Relaxed point defects in Mg2Cd3Se5 (I-4m2)

Each is one defect in a periodic cell, named by the atoms that it adds and removes. Nearby atoms may have rearranged, and its site needn't be the most stable one. Unless it was free, the lattice is the bulk crystal's, which may come from another functional.

Ge in place of one Se atom (Cd30GeMg20Se49, charge -1, atomic moments summing to 0.6 μB), relaxed in r2SCAN+rVV10:
100
Lattice="12.818 -4.2727 0 -4.2727 -12.818 0 2.1363 2.1363 -15.013" pbc="T T T"
Cd 2.132 -10.688 -15.009
Cd 6.418 -10.697 -14.987
Cd 10.683 -10.681 -15.006
Cd 6.388 -6.383 -14.999
Cd 2.144 -2.136 -15.005
Cd 2.133 2.131 -14.998
Se 2.142 -8.542 -13.464
Se 6.38 -8.53 -13.466
Se 10.683 -8.536 -13.455
Se 6.442 -0.024 -13.469
Se 6.412 -12.841 -13.448
Se 10.684 -12.818 -13.448
Se 2.138 -4.274 -13.447
Se 6.407 -4.262 -13.421
Se 10.687 -4.274 -13.442
Se 2.142 -0.008 -13.44
Mg 8.525 -8.499 -12.068
Mg 4.304 -0.043 -12.065
Mg 4.285 -12.818 -12.019
Mg 8.546 -12.838 -12.023
Mg 4.263 -8.55 -12.02
Mg 0.01 -8.526 -12.031
Mg -0.001 -4.278 -12.022
Mg 4.264 -4.288 -12.011
Mg 8.556 -4.252 -12.015
Mg 12.824 -4.264 -12.015
Se 0.106 -10.719 -10.722
Se 8.448 -10.641 -10.723
Se 8.603 -14.964 -10.609
Se 4.275 -10.683 -10.605
Se -0.049 -6.399 -10.619
Se 4.238 -6.423 -10.593
Se 8.539 -6.391 -10.612
Se 12.819 -6.409 -10.619
Se 4.282 -2.151 -10.607
Se 8.586 -2.124 -10.588
Cd 10.52 -10.81 -9.088
Cd -1.962 -10.558 -9.083
Cd 6.394 -6.419 -9.054
Cd 6.43 -2.126 -9.052
Cd 2.137 -10.657 -9.033
Cd 6.414 -10.71 -9.034
Cd 2.067 -6.456 -9.04
Cd 10.686 -6.405 -9.039
Cd 2.134 -2.14 -9.038
Cd 10.756 -2.092 -9.035
Se 10.667 -8.573 -7.553
Se 2.141 -12.813 -7.493
Ge 10.677 -12.819 -7.53
Se 6.406 -8.552 -7.496
Se 2.117 -4.297 -7.507
Se 6.411 -4.274 -7.504
Se 10.704 -4.252 -7.503
Se 2.154 0.023 -7.547
Se 6.473 -12.806 -7.444
Se 2.071 -8.559 -7.446
Cd -0.02 -12.834 -5.964
Cd 4.301 -12.815 -5.962
Cd 4.245 -8.552 -5.967
Cd 8.568 -8.536 -5.969
Cd -0.044 -4.316 -5.966
Cd 4.257 -4.29 -5.965
Cd 8.564 -4.259 -5.962
Cd 12.864 -4.23 -5.96
Cd 8.715 -12.659 -5.897
Cd -0.172 -8.707 -5.901
Se 8.542 -14.919 -4.39
Se 4.275 -10.681 -4.381
Se 0.003 -6.446 -4.398
Se 4.276 -6.419 -4.389
Se 8.556 -6.394 -4.396
Se 4.271 -2.159 -4.393
Se 0.005 -2.139 -4.428
Se 8.547 -2.131 -4.384
Se 0.028 -10.789 -4.286
Se 8.518 -10.575 -4.284
Mg 6.422 -14.95 -2.981
Mg -2.157 -10.699 -2.966
Mg 10.705 -10.664 -2.969
Mg 2.125 -6.407 -2.993
Mg 6.417 -6.411 -2.99
Mg 10.701 -6.399 -2.993
Mg 2.126 -2.146 -2.99
Mg 6.407 -2.141 -2.982
Mg 2.168 -10.703 -2.935
Mg 6.38 -10.656 -2.931
Se -2.14 -8.543 -1.562
Se 2.133 -8.536 -1.563
Se 10.696 -8.523 -1.553
Se 2.139 -4.278 -1.562
Se 6.415 -4.282 -1.571
Se 10.685 -4.271 -1.56
Se -2.147 -12.841 -1.548
Se 2.15 -12.845 -1.534
Se 6.406 -12.816 -1.549
Se 6.394 -8.515 -1.529
Cd -0.004 -8.542 -0.003
Cd 8.556 -8.538 -0.001
Cd 4.28 -4.291 -0.011
Cd 8.547 -4.284 -0.004

Sb in place of one Se atom (Cd15Mg10SbSe24, charge +1, atomic moments summing to 1.1 μB), relaxed in r2SCAN+rVV10:
50
Lattice="8.5453 4.2727 0 4.2727 -8.5453 0 2.1363 2.1363 -15.013" pbc="T T T"
Cd 14.938 -2.119 -14.998
Se 10.684 -4.286 -13.486
Se 6.437 0.001 -13.467
Se 10.681 -0.001 -13.492
Se 10.661 4.282 -13.461
Se 6.408 -4.26 -13.444
Mg 8.565 -4.256 -12.082
Mg 4.278 0.012 -12.125
Mg 8.57 0.039 -12.068
Mg 12.798 -0.001 -12.082
Mg 8.526 4.241 -12.068
Se 4.197 -2.113 -10.697
Se 8.618 -2.112 -10.671
Se 12.738 -2.149 -10.672
Se 4.335 2.135 -10.681
Se 8.546 2.14 -10.593
Cd 6.403 -6.507 -9.31
Cd 6.398 -2.067 -9.315
Cd 10.677 -2.139 -9.015
Cd 6.413 2.104 -9.048
Cd 10.68 2.172 -9.049
Sb 6.413 -4.267 -7.511
Se 10.594 -4.298 -7.489
Se 6.427 -0.086 -7.54
Se 10.766 0.025 -7.496
Se 2.119 0.08 -7.523
Cd 4.281 0.001 -5.995
Cd 8.572 -0.003 -5.987
Cd 8.509 4.268 -5.982
Cd 4.179 -4.275 -5.709
Cd 8.616 -4.293 -5.71
Se 8.557 2.131 -4.438
Se 4.269 -6.481 -4.341
Se 4.271 -2.065 -4.346
Se 8.57 -2.074 -4.349
Se 4.302 2.052 -4.332
Mg 2.109 -2.119 -2.958
Mg 6.464 2.123 -2.955
Mg 6.421 -6.435 -2.937
Mg 6.424 -2.122 -2.942
Mg 10.688 -2.129 -2.906
Se 6.413 -4.278 -1.58
Se 10.683 -4.286 -1.558
Se 10.697 0.024 -1.552
Se 2.119 -0.01 -1.534
Se 6.428 0.004 -1.548
Cd 4.292 -4.271 -0.004
Cd 8.542 -4.284 -0.016
Cd 4.279 -0.011 -0.022
Cd 8.56 0.011 -0.001

Sb in place of one Se atom (Cd15Mg10SbSe24, charge +3), relaxed in r2SCAN+rVV10:
50
Lattice="8.5453 4.2727 0 4.2727 -8.5453 0 2.1363 2.1363 -15.013" pbc="T T T"
Cd 10.707 -2.046 -15.005
Cd 10.724 2.238 -14.986
Cd 6.375 -1.998 -14.922
Se 6.394 -4.208 -13.489
Se 10.742 -4.217 -13.517
Se 10.78 0.094 -13.475
Se 6.319 0.141 -13.356
Se 10.662 4.377 -13.437
Mg 8.584 -4.036 -12.26
Mg 8.591 0.281 -12.226
Mg 8.536 4.408 -12.074
Mg 4.179 0.037 -12.019
Mg 12.871 0.111 -12.044
Se 8.701 -1.881 -10.91
Se 4.297 -2.063 -10.572
Se 12.888 -2.049 -10.552
Se 8.56 2.287 -10.632
Se 4.202 2.473 -10.583
Cd 6.625 -2.138 -9.37
Cd 10.639 -2.211 -9.22
Cd 6.468 1.942 -9.165
Cd 10.676 1.88 -9.165
Cd 1.827 1.487 -8.85
Sb 7.597 -4.714 -8.459
Se 10.088 -4.36 -7.652
Se 10.674 -0.176 -7.553
Se 6.379 -0.15 -7.619
Se 2.029 -0.473 -7.306
Cd 8.492 0.001 -6.079
Cd 4.311 -0.054 -6.019
Cd 3.8 -4.21 -5.64
Cd 8.72 4.195 -5.532
Cd 8.931 -4.291 -5.224
Se 4.224 -6.385 -4.33
Se 4.284 -2.085 -4.335
Se 8.52 -1.984 -4.309
Se 4.218 1.951 -4.302
Se 8.452 1.97 -4.322
Mg 2.101 -2.106 -2.928
Mg 6.394 -2.141 -2.854
Mg 6.361 -6.35 -2.848
Mg 10.643 -2.076 -2.825
Mg 6.352 2.028 -2.829
Se 10.654 -4.287 -1.609
Se 2.073 0.023 -1.567
Se 6.384 -4.241 -1.466
Se 10.709 0.078 -1.522
Se 6.399 -0.053 -1.433
Cd 12.766 -4.206 -0.022
Cd 4.191 0.04 -0.013

Sb in place of one Se atom (Cd15Mg10SbSe24, charge +2, atomic moments summing to 0.5 μB), relaxed in r2SCAN+rVV10:
50
Lattice="8.5453 4.2727 0 4.2727 -8.5453 0 2.1363 2.1363 -15.013" pbc="T T T"
Cd 6.459 -2.145 -14.986
Cd 10.686 -2.108 -14.997
Cd 6.362 2.152 -15.005
Cd 10.641 6.369 -14.98
Se 6.362 -4.293 -13.458
Se 10.658 -4.259 -13.474
Se 6.417 0.006 -13.476
Se 10.682 0.029 -13.453
Se 10.597 4.239 -13.442
Mg 4.242 -0.093 -12.185
Mg 8.515 -4.249 -12.126
Mg 8.539 0.167 -12.094
Mg 12.793 -0.047 -12.043
Mg 8.479 4.238 -12.037
Se 8.576 -2.037 -10.798
Se 4.271 2.07 -10.824
Se 4.181 -2.155 -10.652
Se 12.654 -2.184 -10.586
Se 8.473 2.188 -10.481
Cd 6.382 -6.647 -9.403
Cd 6.407 -1.829 -9.394
Cd 6.228 2.136 -9.095
Cd 10.506 -2.087 -9.035
Cd 10.654 2.037 -9.013
Sb 6.972 -4.257 -7.832
Se 9.624 -4.268 -7.588
Se 2.209 0.018 -7.555
Se 6.54 0.015 -7.522
Se 11.007 -0.057 -7.435
Cd 4.389 -0.018 -6.016
Cd 8.763 -0.005 -6.047
Cd 4.683 -4.254 -5.853
Cd 9.035 4.263 -5.635
Cd 8.302 -4.279 -5.178
Se 4.312 -6.378 -4.359
Se 4.317 -2.112 -4.41
Se 8.553 2.07 -4.409
Se 8.535 -1.933 -4.244
Se 4.247 1.928 -4.222
Mg 2.166 -2.196 -2.967
Mg 10.711 -2.113 -2.901
Mg 6.369 -2.046 -2.862
Mg 6.448 2.136 -2.904
Mg 6.377 -6.465 -2.8
Se 10.675 -4.261 -1.566
Se 6.432 -4.249 -1.566
Se 2.086 -0.093 -1.525
Se 6.399 0.05 -1.476
Se 10.734 0.004 -1.522
Cd 8.58 -0.004 -0.01

Sb in place of one Se atom (Cd30Mg20SbSe49, charge -1), relaxed in r2SCAN+rVV10:
100
Lattice="12.818 -4.2727 0 -4.2727 -12.818 0 2.1363 2.1363 -15.013" pbc="T T T"
Cd -2.135 -10.68 -15.005
Cd 2.134 -10.682 -15.009
Cd 6.412 -10.692 -14.99
Cd 10.685 -10.69 -15.01
Cd 6.396 -6.398 -15.005
Cd 6.424 -2.139 -15.009
Cd 10.672 -2.141 -14.995
Se 2.138 -8.545 -13.455
Se 6.393 -8.535 -13.461
Se 10.681 -8.542 -13.463
Se 2.155 -4.263 -13.475
Se 10.661 -4.292 -13.462
Se 2.139 -0.009 -13.458
Se 6.433 -0.009 -13.46
Se 6.412 -12.827 -13.439
Se 10.684 -12.82 -13.446
Se 6.409 -4.268 -13.444
Mg 8.534 -8.52 -12.058
Mg 0.016 -4.256 -12.067
Mg 12.806 -4.288 -12.063
Mg 4.291 -0.026 -12.059
Mg 4.279 -12.812 -12.023
Mg 8.551 -12.816 -12.014
Mg 0.003 -8.547 -12.02
Mg 4.268 -8.549 -12.029
Mg 4.273 -4.283 -12.034
Mg 8.542 -4.262 -12.029
Se 8.517 -14.99 -10.673
Se 0.031 -10.723 -10.678
Se 8.518 -10.64 -10.674
Se 0.032 -6.372 -10.677
Se 4.273 -10.678 -10.615
Se 4.276 -6.413 -10.617
Se 8.548 -6.394 -10.625
Se 12.819 -6.41 -10.637
Se 4.271 -2.153 -10.626
Se 8.543 -2.132 -10.616
Cd -2.132 -10.716 -9.093
Cd 2.118 -10.667 -9.058
Cd 6.428 -10.695 -9.059
Cd 10.684 -10.652 -9.092
Cd 2.117 -6.449 -9.059
Cd 6.413 -6.416 -9.055
Cd 10.689 -6.36 -9.056
Cd 2.131 -2.188 -9.056
Cd 6.406 -2.131 -9.055
Cd 10.703 -2.1 -9.06
Se 2.09 -12.814 -7.508
Se 6.34 -12.807 -7.488
Se 2.201 -8.558 -7.486
Se 6.454 -8.551 -7.507
Sb -2.137 -8.548 -7.505
Se 10.693 -8.481 -7.52
Se 2.131 -4.319 -7.5
Se 6.409 -4.274 -7.503
Se 10.687 -4.23 -7.5
Se 2.124 -0.068 -7.519
Cd 4.323 -8.552 -5.951
Cd 4.265 -4.278 -5.952
Cd 8.552 -4.271 -5.952
Cd -0.038 -12.8 -5.946
Cd 4.22 -12.816 -5.95
Cd 8.512 -12.823 -5.917
Cd 8.583 -8.568 -5.947
Cd 0.031 -8.543 -5.909
Cd -0.015 -4.291 -5.947
Cd 12.832 -4.256 -5.947
Se 4.273 -10.684 -4.373
Se 4.291 -6.412 -4.382
Se 8.553 -6.408 -4.392
Se 0.001 -2.137 -4.39
Se 4.269 -2.141 -4.391
Se 8.53 -2.137 -4.379
Se 8.504 -14.985 -4.33
Se 0.036 -10.713 -4.331
Se 8.51 -10.655 -4.333
Se 0.043 -6.379 -4.33
Mg -2.138 -10.682 -2.987
Mg 10.684 -10.682 -2.991
Mg 2.165 -6.39 -2.951
Mg 6.423 -6.406 -2.977
Mg 10.687 -6.408 -2.978
Mg 2.134 -2.128 -2.978
Mg 6.398 -2.139 -2.973
Mg 6.384 -14.971 -2.945
Mg 2.154 -10.696 -2.944
Mg 6.393 -10.672 -2.946
Se -2.138 -12.816 -1.552
Se -2.139 -8.545 -1.563
Se 2.137 -8.54 -1.556
Se 10.68 -8.544 -1.564
Se 6.415 -4.275 -1.561
Se 2.147 -12.836 -1.539
Se 6.402 -12.821 -1.544
Se 6.39 -8.529 -1.548
Se 2.157 -4.252 -1.548
Se 10.668 -4.29 -1.534
Cd 8.541 -8.553 -0.015
Cd -0.006 -8.55 -0.004
Cd 0.002 -4.267 -0.018

Sb in place of one Se atom (Cd30Mg20SbSe49, atomic moments summing to 0.5 μB), relaxed in r2SCAN+rVV10:
100
Lattice="12.818 -4.2727 0 -4.2727 -12.818 0 2.1363 2.1363 -15.013" pbc="T T T"
Cd 6.411 -10.69 -15.003
Cd 6.395 -6.387 -15.008
Cd 2.144 -2.135 -15.009
Cd 14.948 -2.146 -15.008
Se 6.403 -12.836 -13.462
Se 10.682 -12.819 -13.459
Se 2.146 -8.542 -13.47
Se 6.382 -8.531 -13.479
Se 10.681 -8.537 -13.457
Se 2.144 -4.273 -13.456
Se 10.678 -4.271 -13.451
Se 6.437 -0.023 -13.477
Se 6.407 -4.267 -13.436
Se 2.139 -0.005 -13.445
Mg 8.539 -12.83 -12.057
Mg 0.01 -8.532 -12.061
Mg 8.52 -8.495 -12.084
Mg 4.302 -0.049 -12.081
Mg 4.279 -12.819 -12.034
Mg 4.268 -8.546 -12.035
Mg 0.004 -4.262 -12.049
Mg 4.27 -4.282 -12.026
Mg 8.549 -4.259 -12.028
Mg 12.816 -4.28 -12.043
Se 0.105 -10.718 -10.728
Se 8.443 -10.642 -10.728
Se 8.558 -14.963 -10.634
Se 4.273 -10.682 -10.616
Se -0.009 -6.397 -10.64
Se 4.25 -6.418 -10.608
Se 8.539 -6.397 -10.617
Se 12.818 -6.409 -10.622
Se 4.279 -2.146 -10.614
Se 8.568 -2.127 -10.605
Cd -2.014 -10.737 -9.192
Cd 10.565 -10.63 -9.194
Cd 6.398 -6.408 -9.061
Cd 10.682 -6.389 -9.061
Cd 2.136 -2.158 -9.06
Cd 6.42 -2.138 -9.059
Cd 2.149 -10.679 -9.043
Cd 6.398 -10.685 -9.044
Cd 2.107 -6.427 -9.049
Cd 10.711 -2.12 -9.048
Se 2.137 -12.822 -7.505
Se 6.417 -12.811 -7.479
Sb 10.68 -12.818 -7.515
Se 2.124 -8.554 -7.479
Se 6.406 -8.543 -7.507
Se 10.672 -8.54 -7.536
Se 2.127 -4.287 -7.507
Se 6.409 -4.274 -7.508
Se 10.69 -4.261 -7.506
Se 2.145 -0.008 -7.534
Cd -0.006 -12.845 -5.966
Cd 4.276 -8.546 -5.95
Cd 8.55 -8.521 -5.968
Cd -0.018 -4.291 -5.969
Cd 4.266 -4.288 -5.965
Cd 8.552 -4.261 -5.965
Cd 12.835 -4.256 -5.966
Cd 4.268 -12.82 -5.948
Cd 8.504 -12.703 -5.813
Cd 0.039 -8.662 -5.813
Se 8.534 -14.953 -4.377
Se 4.273 -10.681 -4.389
Se 0.009 -6.413 -4.381
Se 4.277 -6.413 -4.393
Se 8.553 -6.391 -4.402
Se 4.268 -2.159 -4.401
Se 0.002 -2.138 -4.42
Se 8.543 -2.136 -4.391
Se 0.03 -10.791 -4.291
Se 8.514 -10.573 -4.29
Mg 6.399 -14.956 -2.966
Mg -2.152 -10.695 -2.951
Mg 10.697 -10.666 -2.954
Mg 2.147 -6.404 -2.974
Mg 6.416 -6.405 -2.988
Mg 10.691 -6.4 -2.989
Mg 2.131 -2.147 -2.987
Mg 6.404 -2.145 -2.983
Mg 2.173 -10.707 -2.927
Mg 6.372 -10.65 -2.925
Se -2.147 -12.84 -1.554
Se 6.404 -12.814 -1.559
Se -2.139 -8.542 -1.559
Se 2.135 -8.54 -1.567
Se 10.693 -8.524 -1.552
Se 2.138 -4.274 -1.559
Se 6.409 -4.279 -1.572
Se 10.68 -4.276 -1.558
Se 2.146 -12.848 -1.543
Se 6.396 -8.511 -1.534
Cd -0.002 -12.827 -0.002
Cd 8.54 -12.813 0.001
Cd 0.003 -8.541 -0.006
Cd 8.549 -8.536 -0.002
Cd 4.28 -4.29 -0.012
Cd 8.538 -4.282 -0.01

P in place of one Se atom (Cd15Mg10PSe24, charge +1), relaxed in r2SCAN+rVV10:
50
Lattice="8.5453 4.2727 0 4.2727 -8.5453 0 2.1363 2.1363 -15.013" pbc="T T T"
Cd 6.444 -2.153 -14.984
Cd 10.695 -2.111 -14.953
Cd 6.39 2.175 -14.977
Cd 10.672 6.363 -14.931
Se 6.376 -4.286 -13.453
Se 6.413 0.006 -13.497
Se 10.721 -4.249 -13.426
Se 10.728 0.042 -13.439
Se 10.674 4.202 -13.44
Mg 8.54 -4.264 -12.101
Mg 4.294 -0.151 -12.09
Mg 8.547 0.149 -12.118
Mg 12.827 -0.029 -11.976
Mg 8.576 4.307 -11.994
Se 4.209 2.047 -10.85
Se 8.528 -2.031 -10.846
Se 8.511 2.19 -10.555
Se 4.354 -2.189 -10.527
Se 12.86 -2.143 -10.505
Cd 10.566 -2.187 -9.23
Cd 6.237 2.134 -9.217
Cd 6.544 -6.253 -9.064
Cd 6.581 -2.19 -9.057
Cd 10.699 2.115 -9.092
Se 9.725 -4.271 -7.756
P 7.356 -4.242 -7.765
Se 10.718 -0.072 -7.577
Se 2.134 0.037 -7.595
Se 6.423 0.043 -7.592
Cd 4.301 0.04 -6.072
Cd 8.538 -0.032 -6.06
Cd 3.942 -4.256 -5.719
Cd 8.985 4.228 -5.685
Cd 8.081 -4.276 -5.381
Se 4.306 -2.069 -4.413
Se 8.572 2.056 -4.385
Se 4.307 -6.416 -4.335
Se 8.557 -2.001 -4.271
Se 4.266 1.996 -4.269
Mg 10.696 -2.175 -2.88
Mg 2.174 -2.145 -2.926
Mg 6.403 -2.084 -2.891
Mg 6.439 2.138 -2.922
Mg 6.431 -6.426 -2.827
Se 10.738 -0.006 -1.559
Se 10.692 -4.298 -1.517
Se 6.441 -4.246 -1.54
Se 2.104 -0.036 -1.508
Se 6.397 0.028 -1.51
Cd 8.577 -0.014 -0.032

P in place of one Se atom (Cd15Mg10PSe24, charge +3), relaxed in r2SCAN+rVV10:
50
Lattice="8.5453 4.2727 0 4.2727 -8.5453 0 2.1363 2.1363 -15.013" pbc="T T T"
Cd 6.38 -6.311 -14.955
Cd 6.424 -2.153 -14.966
Se 10.827 0.254 -13.741
Se 10.461 -3.829 -13.447
Se 10.599 4.385 -13.394
Se 6.427 -4.238 -13.312
Se 6.464 -0.061 -13.316
Mg 8.829 -0.133 -12.296
Mg 4.217 -0.145 -12.08
Mg 12.735 -0.041 -12.139
Mg 8.426 4.124 -12.129
Mg 8.47 -4.647 -11.923
P 9.874 -2.533 -11.59
Se 12.021 -2.213 -10.763
Se 8.537 1.966 -10.771
Se 4.253 -2.249 -10.65
Se 4.246 1.875 -10.514
Cd 10.611 2.147 -9.191
Cd 6.506 2.054 -9.143
Cd 5.91 -2.083 -8.719
Cd 6.775 -6.477 -8.631
Cd 10.967 -2.164 -8.303
Se 2.026 -0.139 -7.461
Se 10.619 -4.49 -7.415
Se 6.368 -4.258 -7.432
Se 6.427 0.052 -7.441
Se 10.656 0.169 -7.411
Cd 4.221 0.03 -5.941
Cd 4.236 -4.226 -5.794
Cd 8.497 -4.226 -5.819
Cd 8.531 0.009 -5.831
Cd 8.475 4.215 -5.817
Se 4.284 -6.414 -4.392
Se 4.282 -2.047 -4.368
Se 4.217 2.14 -4.39
Se 8.575 -2.108 -4.321
Se 8.525 2.115 -4.293
Mg 2.146 -2.034 -2.969
Mg 6.413 -2.043 -2.972
Mg 6.339 2.199 -2.991
Mg 6.401 -6.358 -2.946
Mg 10.731 -2.04 -2.947
Se 6.335 -4.195 -1.598
Se 10.777 -4.213 -1.616
Se 10.776 0.114 -1.576
Se 2.104 0.073 -1.486
Se 6.383 0.099 -1.539
Cd 8.571 -3.964 -0.308
Cd 4.263 -0.429 -0.185
Cd 8.603 0.308 -0.158

P in place of one Se atom (Cd15Mg10PSe24, charge +2, atomic moments summing to 0.5 μB), relaxed in r2SCAN+rVV10:
50
Lattice="8.5453 4.2727 0 4.2727 -8.5453 0 2.1363 2.1363 -15.013" pbc="T T T"
Cd 6.426 -2.149 -14.999
Cd 6.389 2.168 -14.97
Cd 10.699 -2.109 -14.944
Cd 10.672 6.364 -14.949
Se 6.386 -4.283 -13.468
Se 6.408 0.001 -13.489
Se 10.736 -4.25 -13.424
Se 10.751 0.038 -13.426
Se 10.674 4.213 -13.441
Mg 8.549 -4.265 -12.138
Mg 4.286 -0.159 -12.101
Mg 8.556 0.137 -12.146
Mg 12.86 -0.024 -11.984
Mg 8.581 4.32 -12
Se 8.554 -2.047 -10.837
Se 4.224 2.057 -10.848
Se 8.542 2.182 -10.584
Se 4.386 -2.19 -10.517
Se 12.905 -2.132 -10.492
Cd 10.618 -2.067 -9.254
Cd 6.292 2.018 -9.278
Cd 6.601 -2.089 -9.064
Cd 10.718 2.11 -9.122
Cd 6.578 -6.37 -9.037
Se 9.753 -4.28 -7.872
P 7.487 -4.239 -7.921
Se 2.112 -0.009 -7.571
Se 10.697 -0.039 -7.562
Se 6.41 0.051 -7.546
Cd 4.269 -0.02 -6.053
Cd 8.54 0.024 -6.04
Cd 3.853 -4.253 -5.653
Cd 8.972 4.234 -5.65
Cd 8.376 -4.272 -5.405
Se 4.286 -2.076 -4.378
Se 8.543 2.07 -4.359
Se 4.281 -6.415 -4.321
Se 8.532 -1.991 -4.306
Se 4.236 1.989 -4.31
Mg 10.672 -2.175 -2.862
Mg 2.146 -2.132 -2.896
Mg 6.391 -2.102 -2.875
Mg 6.406 2.126 -2.905
Mg 6.411 -6.404 -2.822
Se 10.71 -0.007 -1.558
Se 10.679 -4.304 -1.521
Se 6.443 -4.244 -1.521
Se 2.111 -0.013 -1.509
Se 6.389 0.016 -1.51
Cd 8.561 -0.012 -0.017

P in place of one Se atom (Cd15Mg10PSe24, atomic moments summing to 0.5 μB), relaxed in r2SCAN+rVV10:
50
Lattice="8.5453 4.2727 0 4.2727 -8.5453 0 2.1363 2.1363 -15.013" pbc="T T T"
Cd 6.431 -6.369 -14.979
Cd 6.417 -2.134 -15.004
Cd 10.686 -2.117 -15.01
Se 6.405 0.016 -13.464
Se 10.706 0.025 -13.465
Se 10.697 4.287 -13.459
Se 10.69 -4.253 -13.442
Se 6.474 -4.23 -13.38
Mg 4.28 -0.011 -12.028
Mg 8.554 0.025 -12.05
Mg 12.828 0.015 -12.024
Mg 8.567 4.285 -12.041
Mg 8.62 -4.266 -11.93
Se 4.251 -2.133 -10.601
Se 12.845 -2.134 -10.625
P 8.526 -2.028 -10.616
Se 4.276 2.113 -10.586
Se 8.535 2.16 -10.619
Cd 10.629 -2.251 -9.187
Cd 6.494 -2.157 -9.171
Cd 10.663 2.117 -9.054
Cd 6.412 -6.406 -9.026
Cd 6.421 2.107 -9.033
Se 10.629 -0.087 -7.585
Se 6.381 -4.251 -7.512
Se 10.677 -4.288 -7.501
Se 6.393 -0.053 -7.521
Se 2.127 -0.018 -7.5
Cd 4.226 -4.296 -6.003
Cd 8.521 -4.274 -5.969
Cd 4.27 -0.016 -5.956
Cd 8.528 -0.013 -5.975
Cd 8.542 4.274 -5.946
Se 4.264 -6.403 -4.397
Se 4.253 -2.165 -4.411
Se 8.54 -2.141 -4.393
Se 4.279 2.132 -4.402
Se 8.543 2.121 -4.402
Mg 6.412 -6.4 -2.991
Mg 2.131 -2.138 -2.976
Mg 6.396 -2.14 -2.988
Mg 10.676 -2.138 -2.976
Mg 6.411 2.143 -2.974
Se 6.414 -4.271 -1.561
Se 2.13 0.013 -1.567
Se 6.401 0.002 -1.565
Se 10.692 -0.001 -1.56
Se 10.705 -4.265 -1.542
Cd 4.263 0.016 -0.002
Cd 8.547 0.015 -0.012

P in place of one Se atom (Cd30Mg20PSe49, charge -1), relaxed in r2SCAN+rVV10:
100
Lattice="12.818 -4.2727 0 -4.2727 -12.818 0 2.1363 2.1363 -15.013" pbc="T T T"
Cd 6.41 -10.686 -15.006
Cd 6.406 -6.413 -15.01
Cd 10.684 -2.138 -15.007
Se 10.682 -8.546 -13.455
Se 2.137 -4.271 -13.455
Se 6.411 -4.273 -13.451
Se 10.683 -4.281 -13.455
Se 2.139 -0.004 -13.458
Se 6.413 -0.001 -13.453
Se 6.414 -12.822 -13.446
Se 10.683 -12.82 -13.446
Se 2.133 -8.545 -13.448
Se 6.408 -8.546 -13.448
Mg 4.276 -12.815 -12.031
Mg 8.549 -12.818 -12.007
Mg 8.548 -8.552 -12.027
Mg 0 -8.545 -12.007
Mg 4.271 -8.548 -12.03
Mg -0.001 -4.278 -12.029
Mg 4.272 -4.275 -12.034
Mg 8.549 -4.27 -12.034
Mg 12.822 -4.266 -12.03
Mg 4.274 0.007 -12.03
Se 8.562 -14.967 -10.622
Se -0.014 -10.694 -10.621
Se 4.274 -10.682 -10.616
Se 8.562 -10.67 -10.619
Se -0.016 -6.396 -10.62
Se 4.271 -6.408 -10.619
Se 8.546 -6.404 -10.623
Se 12.819 -6.408 -10.627
Se 4.275 -2.14 -10.625
Se 8.55 -2.136 -10.619
Cd 2.119 -10.663 -9.061
Cd 6.428 -10.704 -9.06
Cd 2.114 -6.431 -9.06
Cd 6.409 -6.419 -9.055
Cd 6.412 -2.127 -9.055
Cd 10.706 -2.117 -9.059
Cd 10.682 -10.828 -8.959
Cd -2.135 -10.543 -8.96
Cd 10.685 -6.413 -9.047
Cd 2.135 -2.136 -9.049
Se 2.125 -12.811 -7.504
Se 6.411 -12.819 -7.487
P -2.137 -8.55 -7.504
Se 6.42 -8.555 -7.505
Se 10.682 -8.552 -7.524
Se 2.133 -8.547 -7.488
Se 2.129 -4.285 -7.507
Se 6.409 -4.273 -7.505
Se 10.689 -4.263 -7.506
Se 2.136 0.001 -7.523
Cd 8.686 -12.822 -6.051
Cd -0.141 -8.545 -6.051
Cd -0.021 -12.795 -5.951
Cd 4.274 -12.817 -5.962
Cd 8.566 -8.572 -5.952
Cd 4.27 -8.549 -5.963
Cd -0.02 -4.294 -5.951
Cd 4.263 -4.273 -5.955
Cd 8.555 -4.276 -5.955
Cd 12.838 -4.257 -5.95
Se 8.534 -14.942 -4.39
Se 0.015 -10.665 -4.391
Se 4.274 -10.682 -4.384
Se 8.533 -10.701 -4.391
Se 0.015 -6.425 -4.39
Se 4.279 -6.41 -4.387
Se 8.546 -6.415 -4.393
Se 0.001 -2.139 -4.395
Se 4.274 -2.134 -4.392
Se 8.541 -2.138 -4.387
Mg 6.416 -14.955 -2.982
Mg -2.134 -10.68 -3.005
Mg 2.132 -10.679 -2.981
Mg 6.416 -10.684 -2.982
Mg 10.683 -10.684 -3.006
Mg 2.132 -6.408 -2.982
Mg 6.413 -6.409 -2.976
Mg 10.686 -6.41 -2.982
Mg 2.135 -2.132 -2.98
Mg 6.407 -2.134 -2.975
Se -2.136 -12.813 -1.563
Se 2.138 -12.817 -1.556
Se 6.406 -12.82 -1.555
Se -2.138 -8.545 -1.567
Se 2.136 -8.543 -1.555
Se 6.403 -8.545 -1.559
Se 10.68 -8.55 -1.568
Se 2.14 -4.27 -1.561
Se 6.411 -4.272 -1.558
Se 10.679 -4.275 -1.559
Cd -4.271 -12.814 0.002
Cd -0.004 -12.815 0.001
Cd 8.55 -12.826 0.001
Cd 8.547 -8.552 -0.005
Cd -0.009 -8.548 -0.001
Cd -0.004 -4.274 -0.006
Cd 4.272 -4.271 0.001
